Relaxed structures from a DFT study of the reaction GaCl(g) → GaCl* (adsorption of a growth species) on clean GaP(001)-2×4 with mixed dimers

They can include metastable forms, forms that only their symmetry keeps from distorting, and reference structures, such as a clean host or a free molecule. Many lattices were held, and may come from another functional. Learned potentials proposed many of the starting structures, and made any amorphous part.

A slab (1 Cl, 51 Ga, 24 H and 50 P atoms), relaxed in r2SCAN+rVV10 with the first 56 atoms held:
126
Lattice="15.3776 0 0 0 15.3776 0 0 0 25" pbc="T T F"
H 0.835 0 6
H 3.01 0 6
H 6.854 0 6
H 8.524 0 6
H 10.698 0 6
H 14.543 0 6
H 3.01 3.844 6
H 4.679 3.844 6
H 6.854 3.844 6
H 10.698 3.844 6
H 12.368 3.844 6
H 14.543 3.844 6
H 0.835 7.689 6
H 3.01 7.689 6
H 6.854 7.689 6
H 8.524 7.689 6
H 10.698 7.689 6
H 14.543 7.689 6
H 3.01 11.533 6
H 4.679 11.533 6
H 6.854 11.533 6
H 10.698 11.533 6
H 12.368 11.533 6
H 14.543 11.533 6
P 1.922 0 6.929
P 5.767 0 6.929
P 9.611 0 6.929
P 13.455 0 6.929
P 1.922 3.844 6.929
P 5.767 3.844 6.929
P 9.611 3.844 6.929
P 13.455 3.844 6.929
P 1.922 7.689 6.929
P 5.767 7.689 6.929
P 9.611 7.689 6.929
P 13.455 7.689 6.929
P 1.922 11.533 6.929
P 5.767 11.533 6.929
P 9.611 11.533 6.929
P 13.455 11.533 6.929
Ga 1.922 1.922 8.288
Ga 5.767 1.922 8.288
Ga 9.611 1.922 8.288
Ga 13.455 1.922 8.288
Ga 1.922 5.767 8.288
Ga 5.767 5.767 8.288
Ga 9.611 5.767 8.288
Ga 13.455 5.767 8.288
Ga 1.922 9.611 8.288
Ga 5.767 9.611 8.288
Ga 9.611 9.611 8.288
Ga 13.455 9.611 8.288
Ga 1.922 13.455 8.288
Ga 5.767 13.455 8.288
Ga 9.611 13.455 8.288
Ga 13.455 13.455 8.288
P 3.849 1.92 9.619
P 11.561 1.909 9.621
P 7.704 1.977 9.627
P 7.703 5.711 9.603
P 3.854 5.768 9.633
P 11.559 5.769 9.633
P 3.849 9.601 9.616
P 11.562 9.595 9.62
P 7.705 9.663 9.623
P 7.705 13.415 9.598
P 3.848 13.474 9.621
P 11.563 13.472 9.624
P 0.021 1.957 9.731
P 0.022 5.735 9.738
P 0.021 9.647 9.729
P 0.02 13.429 9.74
Ga 3.913 7.693 10.949
Ga 7.739 7.673 10.872
Ga 7.737 15.371 10.886
Ga 3.897 0.016 10.952
Ga 11.66 0.007 10.965
Ga 3.922 3.831 11.011
Ga 11.524 3.826 11.002
Ga 7.767 3.86 11.04
Ga 11.66 7.688 10.96
Ga 3.906 11.534 10.972
Ga 11.539 11.531 10.974
Ga 7.771 11.558 11.016
Ga 0.039 0.012 11.126
Ga 0.044 7.696 11.113
Ga 0.081 3.841 11.197
Ga 0.076 11.532 11.193
P 9.668 7.643 12.179
P 5.849 7.653 12.224
P 5.829 15.342 12.215
P 9.676 15.339 12.183
P 5.85 11.584 12.336
P 5.867 3.864 12.403
P 9.625 3.859 12.435
P 9.64 11.575 12.379
P 2.055 0.038 12.51
P 13.398 3.804 12.533
P 2.061 7.726 12.501
P 13.398 11.508 12.525
P 13.459 0.032 12.563
P 2.088 3.813 12.585
P 13.469 7.716 12.554
P 2.085 11.52 12.564
Ga 3.103 5.799 13.408
Ga 12.403 5.78 13.405
Ga 3.12 13.495 13.41
Ga 12.387 13.471 13.421
Ga 3.237 9.601 13.503
Ga 12.253 9.595 13.512
Ga 5.964 1.822 13.646
Ga 9.546 1.805 13.643
Ga 3.26 1.886 13.565
Ga 12.236 1.895 13.564
Ga 9.647 9.544 13.581
Ga 5.891 9.573 13.577
Ga 5.615 5.836 13.8
Ga 9.897 5.847 13.788
Ga 5.632 13.516 13.769
Ga 9.895 13.52 13.774
Ga 7.76 6.786 14.741
Ga 7.751 14.341 14.799
P 7.757 9.222 15.042
P 7.757 1.352 15.159
Ga 8.268 11.679 16.203
Cl 10.544 11.281 16.307
